Relaxed structures from a DFT study of Ni2P (P-62m)

They can include metastable forms and reference structures, such as a clean host or a free molecule. Learned potentials proposed many of the starting structures, and made any amorphous part.

A crystal (Ni2P), relaxed in rev-vdW-DF2:
{"group": "P-62m", "cell": {"a": 5.859, "c": 3.36}, "sites": [["Ni", "3f", 0, 0.2599, 0], ["Ni", "3g", 0, 0.6008, 0.5], ["P", "1b", 0, 0, 0.5], ["P", "2c", "1/3", "2/3", 0]]}
